Relaxed structures: Im-3m Nb(110) on Pnma CaSnO3(010)

12 cells of Nb(110) on 3 of CaSnO3(010), with [1-1-1] along [100]; the film is strained by +2.4% and −0.4% in the plane and −1.5% along its normal. The learned potential PET-MAD placed the film on the substrate, for up to three pairs of terminations. DFT then relaxed up to 6 Å on each side of the interface, with the rest of the substrate held and the rest of the film rigid, and the same atoms of each slab alone.

The interface (Ca30Nb60O90Sn30), relaxed in r2SCAN+rVV10:
210
Lattice="0 5.6828 0 -16.5303 0 0 0 0 43.2" pbc="T T F"
O -13.304 2.615 6.876
O -7.794 2.615 6.876
O -2.284 2.615 6.876
O -11.492 5.455 6.878
O -5.982 5.455 6.878
O -0.472 5.455 6.878
Ca -13.647 0.353 7.066
Ca -8.137 0.353 7.066
Ca -2.627 0.353 7.066
Ca -11.146 3.196 7.066
Ca -5.636 3.196 7.066
Ca -0.126 3.196 7.066
O -15.492 1.751 8.442
O -9.982 1.751 8.442
O -4.472 1.751 8.442
O -14.812 4.591 8.443
O -9.302 4.591 8.443
O -3.792 4.591 8.443
Sn -16.512 0.011 8.834
Sn -11.002 0.011 8.834
Sn -5.492 0.011 8.834
Sn -13.792 2.852 8.833
Sn -8.282 2.852 8.833
Sn -2.772 2.852 8.833
O -12.726 1.102 9.255
O -7.216 1.102 9.255
O -1.706 1.102 9.255
O -12.067 3.944 9.255
O -6.557 3.944 9.255
O -1.047 3.944 9.255
O -15.959 0.222 10.809
O -10.449 0.222 10.809
O -4.939 0.222 10.809
Ca -11.091 2.531 10.822
Ca -5.581 2.531 10.822
Ca -0.071 2.531 10.822
O -14.346 3.063 10.808
O -8.836 3.063 10.808
O -3.326 3.063 10.808
Ca -13.705 5.372 10.822
Ca -8.195 5.372 10.822
Ca -2.684 5.372 10.822
O -12.689 1.141 12.351
O -7.178 1.141 12.351
O -1.668 1.141 12.351
O -12.107 3.982 12.351
O -6.597 3.982 12.351
O -1.087 3.982 12.351
Sn -11.02 0 12.777
Sn -5.51 0 12.777
Sn 0 0 12.777
Sn -13.775 2.841 12.777
Sn -8.265 2.841 12.777
Sn -2.755 2.841 12.777
O -15.444 1.7 13.202
O -9.934 1.7 13.202
O -4.423 1.7 13.202
O -14.862 4.542 13.202
O -9.352 4.542 13.202
O -3.842 4.542 13.202
Ca -13.853 0.306 14.748
Ca -8.342 0.306 14.748
Ca -2.832 0.306 14.748
O -13.206 2.624 14.748
O -7.695 2.624 14.748
O -2.185 2.624 14.748
Ca -16.453 3.147 14.748
Ca -10.943 3.147 14.748
Ca -5.433 3.147 14.748
O -11.59 5.465 14.748
O -6.08 5.465 14.748
O -0.57 5.465 14.748
O -15.444 1.7 16.294
O -9.934 1.7 16.294
O -4.423 1.7 16.294
O -14.862 4.542 16.294
O -9.352 4.542 16.294
O -3.842 4.542 16.294
Sn -11.02 0 16.719
Sn -5.51 0 16.719
Sn 0 0 16.719
Sn -13.775 2.841 16.719
Sn -8.265 2.841 16.719
Sn -2.755 2.841 16.719
O -12.689 1.141 17.145
O -7.178 1.141 17.145
O -1.668 1.141 17.145
O -12.107 3.982 17.145
O -6.597 3.982 17.145
O -1.087 3.982 17.145
O -15.961 0.218 18.691
O -10.45 0.218 18.691
O -4.94 0.218 18.691
Ca -11.098 2.535 18.691
Ca -5.588 2.535 18.691
Ca -0.077 2.535 18.691
O -14.345 3.059 18.691
O -8.835 3.059 18.691
O -3.325 3.059 18.691
Ca -13.698 5.377 18.691
Ca -8.188 5.377 18.691
Ca -2.678 5.377 18.691
O -7.181 1.139 20.247
O -1.673 1.15 20.236
O -12.1 3.996 20.213
O -12.703 1.132 20.256
O -6.602 3.964 20.262
O -1.07 3.975 20.265
Sn -0.013 0.019 20.647
Sn -13.748 2.864 20.647
Sn -11.014 0.005 20.663
Sn -8.271 2.83 20.671
Sn -2.766 2.853 20.666
Sn -5.526 5.676 20.67
O -15.424 1.708 21.028
O -9.96 1.713 21.021
O -14.871 4.553 21.031
O -3.814 4.575 20.967
O -4.432 1.716 21.053
O -9.355 4.547 21.087
Ca -2.873 0.303 22.484
Ca -13.85 0.361 22.475
Ca -16.41 3.189 22.491
Ca -10.869 3.153 22.54
O -13.119 2.673 22.636
Ca -5.557 3.093 22.634
Ca -8.32 0.27 22.697
O -7.805 2.604 22.686
O -2.085 2.605 22.656
O -11.646 5.455 22.651
O -6.091 5.45 22.653
O -0.624 5.498 22.656
O -3.915 4.421 23.836
O -4.32 1.571 23.913
O -15.268 1.718 23.91
O -14.961 4.553 23.915
O -9.986 1.63 24.068
O -9.474 4.446 24.086
Sn -16.388 0.183 24.558
Sn -2.906 2.861 24.558
Sn -13.825 3.039 24.584
Sn -5.376 5.647 24.639
Sn -10.995 5.677 24.648
Sn -8.398 2.802 24.723
O -7.279 0.917 24.972
O -6.492 3.704 24.968
O -2.586 0.142 26.154
O -13.642 0.631 26.161
O -0.26 3.062 26.195
Nb -6.958 0.801 26.989
Nb -6.735 3.681 27.002
Nb -1.457 1.613 27.056
Nb -12.741 2.262 27.118
Nb -1.447 4.462 27.088
O -11.072 3.477 27.212
Nb -12.351 5.175 27.212
Nb -9.754 1.685 27.305
Nb -9.312 4.576 27.265
Nb -4.188 5.54 27.341
Nb -15.201 0.468 27.4
Nb -4.204 2.735 27.432
Nb -15.275 3.404 27.431
Nb -11.048 0.636 29.537
Nb -8.301 2.572 29.488
Nb -11.057 3.474 29.454
Nb -2.833 3.534 29.535
Nb -2.81 0.712 29.582
Nb -13.827 1.54 29.58
Nb -5.561 1.694 29.557
Nb -0.084 2.506 29.6
Nb -13.829 4.4 29.6
Nb -5.556 4.519 29.599
Nb -8.279 5.449 29.561
Nb -0.086 5.356 29.579
Nb -15.221 0.657 31.836
Nb -6.956 0.657 31.836
Nb -9.711 1.604 31.836
Nb -1.446 1.604 31.836
Nb -12.466 2.551 31.836
Nb -4.201 2.551 31.836
Nb -15.221 3.499 31.836
Nb -6.956 3.499 31.836
Nb -9.711 4.446 31.836
Nb -1.446 4.446 31.836
Nb -12.466 5.393 31.836
Nb -4.201 5.393 31.836
Nb -11.092 0.658 34.154
Nb -2.827 0.658 34.154
Nb -13.847 1.605 34.154
Nb -5.582 1.605 34.154
Nb -8.337 2.552 34.154
Nb -0.071 2.552 34.154
Nb -11.092 3.499 34.154
Nb -2.827 3.499 34.154
Nb -13.847 4.446 34.154
Nb -5.582 4.446 34.154
Nb -8.337 5.393 34.154
Nb -0.071 5.393 34.154
Nb -15.227 0.654 36.351
Nb -6.962 0.654 36.351
Nb -9.717 1.601 36.351
Nb -1.452 1.601 36.351
Nb -12.473 2.549 36.351
Nb -4.207 2.549 36.351
Nb -15.227 3.496 36.351
Nb -6.962 3.496 36.351
Nb -9.717 4.443 36.351
Nb -1.452 4.443 36.351
Nb -12.473 5.39 36.351
Nb -4.207 5.39 36.351

The strained slab of Im-3m Nb(110) alone (Nb60), relaxed in r2SCAN+rVV10:
60
Lattice="0 5.6828 0 -16.5303 0 0 0 0 22.4" pbc="T T F"
Nb -15.266 0.647 6.689
Nb -7.003 0.649 6.686
Nb -9.759 1.599 6.684
Nb -1.494 1.597 6.686
Nb -12.506 2.541 6.687
Nb -4.245 2.541 6.685
Nb -15.268 3.492 6.688
Nb -7.004 3.491 6.686
Nb -9.759 4.434 6.684
Nb -1.49 4.436 6.685
Nb -12.508 5.384 6.687
Nb -4.245 5.385 6.686
Nb -11.126 0.655 8.883
Nb -2.862 0.654 8.883
Nb -13.88 1.601 8.883
Nb -5.616 1.602 8.883
Nb -0.106 2.55 8.883
Nb -8.372 2.551 8.883
Nb -11.126 3.495 8.883
Nb -2.861 3.495 8.883
Nb -13.882 4.443 8.883
Nb -5.617 4.443 8.883
Nb -8.371 5.391 8.883
Nb -0.106 5.391 8.883
Nb -15.252 0.657 11.201
Nb -6.987 0.657 11.201
Nb -9.742 1.604 11.201
Nb -1.477 1.604 11.201
Nb -12.497 2.551 11.201
Nb -4.232 2.551 11.201
Nb -15.252 3.498 11.201
Nb -6.987 3.498 11.201
Nb -9.742 4.446 11.201
Nb -1.477 4.446 11.201
Nb -12.497 5.393 11.201
Nb -4.232 5.393 11.201
Nb -11.123 0.658 13.52
Nb -2.857 0.658 13.52
Nb -13.878 1.605 13.52
Nb -5.612 1.605 13.52
Nb -8.367 2.552 13.52
Nb -0.102 2.552 13.52
Nb -11.123 3.499 13.52
Nb -2.857 3.499 13.52
Nb -13.878 4.446 13.52
Nb -5.612 4.446 13.52
Nb -8.367 5.393 13.52
Nb -0.102 5.393 13.52
Nb -15.258 0.654 15.716
Nb -6.993 0.654 15.716
Nb -9.748 1.601 15.716
Nb -1.483 1.601 15.716
Nb -12.503 2.549 15.716
Nb -4.238 2.549 15.716
Nb -15.258 3.496 15.716
Nb -6.993 3.496 15.716
Nb -9.748 4.443 15.716
Nb -1.483 4.443 15.716
Nb -12.503 5.39 15.716
Nb -4.238 5.39 15.716
